Relaxed structures: Fm-3m Au(111) on R-3c GaBO3(10-11)

12 cells of Au(111) on 4 of GaBO3(10-11), with [01-1] along [1-210]; the film is strained by +4.8% and −2.8% in the plane and −1.3% along its normal. The learned potential PET-MAD placed the film on the substrate, for up to three pairs of terminations. DFT then relaxed up to 6 Å on each side of the interface, with the rest of the substrate held and the rest of the film rigid, and the same atoms of each slab alone.

The interface (Au60B36Ga36O108), relaxed in r2SCAN+rVV10:
240
Lattice="9.1434 0 0 0 9.7914 0 0 0 43.2" pbc="T T F"
O 2.99 3.424 7.107
O 7.562 3.424 7.107
O 0.84 0.982 7.531
O 5.412 0.982 7.531
Ga 4.534 2.602 7.63
Ga 9.106 2.602 7.63
O 3.332 9.538 7.971
O 7.904 9.538 7.971
O 0.968 4.112 8.137
O 5.54 4.112 8.137
B 0.04 0.026 8.232
B 4.612 0.026 8.232
B 2.361 4.017 8.154
B 6.932 4.017 8.154
O 1.503 6.586 9.004
O 6.074 6.586 9.004
Ga 2.28 0.593 9.238
Ga 6.852 0.593 9.238
O 3.749 1.945 9.237
O 8.321 1.945 9.237
O 3.03 4.423 9.307
O 7.602 4.423 9.307
Ga 0.042 5.532 9.351
Ga 4.614 5.532 9.351
O 0.716 9.318 9.355
O 5.287 9.318 9.355
B 2.199 7 10.076
B 6.771 7 10.076
O 3.595 7.067 10.053
O 8.166 7.067 10.053
O 1.344 2.194 10.182
O 5.916 2.194 10.182
B 4.551 2.178 10.305
B 9.123 2.178 10.305
O 2.991 9.693 10.943
O 7.562 9.693 10.943
O 0.691 4.735 10.976
O 5.263 4.735 10.976
Ga 4.563 8.487 11.055
Ga 9.135 8.487 11.055
Ga 2.292 3.618 11.155
Ga 6.863 3.618 11.155
O 1.575 7.346 11.292
O 6.146 7.346 11.292
O 3.888 2.499 11.45
O 8.459 2.499 11.45
O 0.914 0.218 12.068
B 2.287 0.205 12.099
O 5.486 0.218 12.068
B 6.859 0.205 12.099
B 0.003 5.096 12.117
O 3.2 5.128 12.053
B 4.575 5.096 12.117
O 7.772 5.128 12.053
O 1.597 2.863 12.86
O 6.169 2.863 12.86
O 3.883 7.759 12.86
O 8.455 7.759 12.86
Ga 0 1.694 13.056
Ga 4.572 1.694 13.056
Ga 2.286 6.59 13.056
Ga 6.858 6.59 13.056
O 2.975 0.525 13.251
O 7.546 0.525 13.251
O 0.689 5.42 13.251
O 5.261 5.42 13.251
B 2.286 3.185 14.009
O 3.664 3.185 14.009
B 6.858 3.185 14.009
O 8.235 3.185 14.009
B 0 8.08 14.009
O 1.378 8.08 14.009
B 4.572 8.08 14.009
O 5.949 8.08 14.009
O 0.689 0.949 14.766
O 5.261 0.949 14.766
O 2.975 5.844 14.766
O 7.546 5.844 14.766
Ga 0 4.675 14.962
Ga 4.572 4.675 14.962
Ga 2.286 9.571 14.962
Ga 6.858 9.571 14.962
O 1.597 3.506 15.158
O 6.169 3.506 15.158
O 3.883 8.402 15.158
O 8.455 8.402 15.158
B 0 1.27 15.915
O 3.194 1.27 15.915
B 4.572 1.27 15.915
O 7.766 1.27 15.915
O 0.908 6.166 15.915
B 2.286 6.166 15.915
O 5.48 6.166 15.915
B 6.858 6.166 15.915
O 3.883 3.93 16.672
O 8.455 3.93 16.672
O 1.597 8.826 16.672
O 6.169 8.826 16.672
Ga 2.286 2.761 16.868
Ga 6.858 2.761 16.868
Ga 0 7.657 16.868
Ga 4.572 7.657 16.868
O 0.689 1.592 17.064
O 5.261 1.592 17.064
O 2.975 6.488 17.064
O 7.546 6.488 17.064
B 0 4.252 17.821
O 1.378 4.252 17.821
B 4.572 4.252 17.821
O 5.949 4.252 17.821
B 2.286 9.148 17.821
O 3.664 9.148 17.821
B 6.858 9.148 17.821
O 8.235 9.148 17.821
O 2.975 2.016 18.579
O 7.546 2.016 18.579
O 0.689 6.912 18.579
O 5.261 6.912 18.579
Ga 0 0.847 18.775
Ga 4.572 0.847 18.775
Ga 2.286 5.743 18.775
Ga 6.858 5.743 18.775
O 3.883 4.574 18.97
O 8.455 4.574 18.97
O 1.597 9.469 18.97
O 6.169 9.469 18.97
O 0.9 2.324 19.72
O 5.476 2.337 19.724
B 2.272 2.355 19.693
B 6.847 2.362 19.692
O 3.197 7.232 19.735
B 4.572 7.239 19.732
B 9.141 7.244 19.715
O 7.77 7.222 19.755
O 1.604 4.976 20.42
O 3.859 0.11 20.52
O 8.418 0.097 20.521
O 6.182 5.012 20.516
Ga 0.01 3.839 20.668
Ga 4.586 3.845 20.673
Ga 2.29 8.756 20.736
O 2.959 2.717 20.823
O 7.532 2.732 20.821
Ga 6.841 8.73 20.759
O 0.703 7.571 20.858
O 5.272 7.554 20.879
B 2.288 5.242 21.584
B 4.48 0.44 21.737
O 5.878 0.388 21.74
B 9.047 0.43 21.733
O 3.664 5.271 21.663
B 6.855 5.314 21.678
O 8.236 5.316 21.726
O 1.298 0.372 21.756
O 0.652 2.976 22.333
Ga 2.304 1.9 22.415
Ga 6.875 1.896 22.404
O 5.242 3.017 22.371
O 2.956 7.926 22.377
Ga 0.01 6.904 22.495
O 7.576 7.953 22.499
Ga 4.609 6.874 22.629
O 1.498 5.443 22.675
O 3.78 0.841 22.808
O 8.341 0.82 22.805
O 6.165 5.576 22.841
O 7.718 3.231 23.549
B 4.531 3.317 23.523
B 9.11 3.263 23.503
B 2.354 7.408 23.508
O 3.143 3.292 23.558
O 5.506 8.075 23.695
B 6.854 8.145 23.73
O 1.055 7.628 23.852
O 3.246 6.515 24.16
Ga 2.215 4.789 24.359
Ga 6.784 4.654 24.459
O 0.651 3.67 24.589
O 5.168 3.754 24.628
O 7.535 8.285 24.9
Au 7.976 0.323 26.523
Au 1.785 0.369 26.636
Au 7.803 5.312 26.582
Au 0.421 7.653 26.574
Au 6.156 7.733 26.611
Au 4.719 0.397 26.669
Au 0.211 2.769 26.735
Au 3.299 7.766 26.652
Au 6.381 2.638 26.785
Au 3.261 2.793 26.754
Au 4.754 5.244 26.829
Au 1.859 5.256 26.788
Au 7.878 7.016 28.91
Au 7.916 2.066 29.029
Au 6.386 4.544 29.034
Au 0.201 4.591 29.007
Au 1.747 7.014 29.044
Au 4.881 7.04 29.018
Au 0.228 9.418 28.973
Au 3.283 9.434 29.038
Au 6.389 9.465 28.966
Au 1.739 2.099 29.055
Au 4.821 2.088 29.066
Au 3.3 4.544 29.121
Au 0.257 1.402 31.363
Au 3.304 1.402 31.363
Au 6.352 1.402 31.363
Au 1.781 3.849 31.363
Au 4.828 3.849 31.363
Au 7.876 3.849 31.363
Au 0.257 6.297 31.363
Au 3.304 6.297 31.363
Au 6.352 6.297 31.363
Au 1.781 8.745 31.363
Au 4.828 8.745 31.363
Au 7.876 8.745 31.363
Au 1.783 0.657 33.699
Au 4.831 0.657 33.699
Au 7.879 0.657 33.699
Au 0.259 3.105 33.699
Au 3.307 3.105 33.699
Au 6.355 3.105 33.699
Au 1.783 5.553 33.699
Au 4.831 5.553 33.699
Au 7.879 5.553 33.699
Au 0.259 8.001 33.699
Au 3.307 8.001 33.699
Au 6.355 8.001 33.699
Au 1.787 2.357 36.083
Au 4.835 2.357 36.083
Au 7.883 2.357 36.083
Au 0.263 4.805 36.083
Au 3.311 4.805 36.083
Au 6.359 4.805 36.083
Au 1.787 7.253 36.083
Au 4.835 7.253 36.083
Au 7.883 7.253 36.083
Au 0.263 9.701 36.083
Au 3.311 9.701 36.083
Au 6.359 9.701 36.083

The strained slab of Fm-3m Au(111) alone (Au60), relaxed in r2SCAN+rVV10:
60
Lattice="9.1434 0 0 0 9.7914 0 0 0 23.04" pbc="T T F"
Au 1.754 0.351 6.83
Au 4.802 0.351 6.83
Au 7.85 0.351 6.83
Au 0.23 2.798 6.83
Au 3.278 2.798 6.83
Au 6.326 2.798 6.83
Au 1.754 5.246 6.83
Au 4.802 5.246 6.83
Au 7.85 5.246 6.83
Au 0.23 7.694 6.83
Au 3.278 7.694 6.83
Au 6.326 7.694 6.83
Au 1.752 2.068 9.185
Au 4.8 2.068 9.185
Au 7.848 2.068 9.185
Au 0.228 4.516 9.185
Au 3.276 4.516 9.185
Au 6.324 4.516 9.185
Au 1.752 6.963 9.185
Au 4.8 6.963 9.185
Au 7.848 6.963 9.185
Au 0.228 9.411 9.185
Au 3.276 9.411 9.185
Au 6.324 9.411 9.185
Au 0.227 1.338 11.519
Au 3.275 1.338 11.519
Au 6.323 1.338 11.519
Au 1.751 3.786 11.519
Au 4.799 3.786 11.519
Au 7.847 3.786 11.519
Au 0.227 6.234 11.519
Au 3.275 6.234 11.519
Au 6.323 6.234 11.519
Au 1.751 8.681 11.519
Au 4.799 8.681 11.519
Au 7.847 8.681 11.519
Au 1.754 0.594 13.855
Au 4.801 0.594 13.855
Au 7.849 0.594 13.855
Au 0.23 3.042 13.855
Au 3.277 3.042 13.855
Au 6.325 3.042 13.855
Au 1.754 5.489 13.855
Au 4.801 5.489 13.855
Au 7.849 5.489 13.855
Au 0.23 7.937 13.855
Au 3.277 7.937 13.855
Au 6.325 7.937 13.855
Au 1.758 2.293 16.239
Au 4.805 2.293 16.239
Au 7.853 2.293 16.239
Au 0.234 4.741 16.239
Au 3.281 4.741 16.239
Au 6.329 4.741 16.239
Au 1.758 7.189 16.239
Au 4.805 7.189 16.239
Au 7.853 7.189 16.239
Au 0.234 9.637 16.239
Au 3.281 9.637 16.239
Au 6.329 9.637 16.239
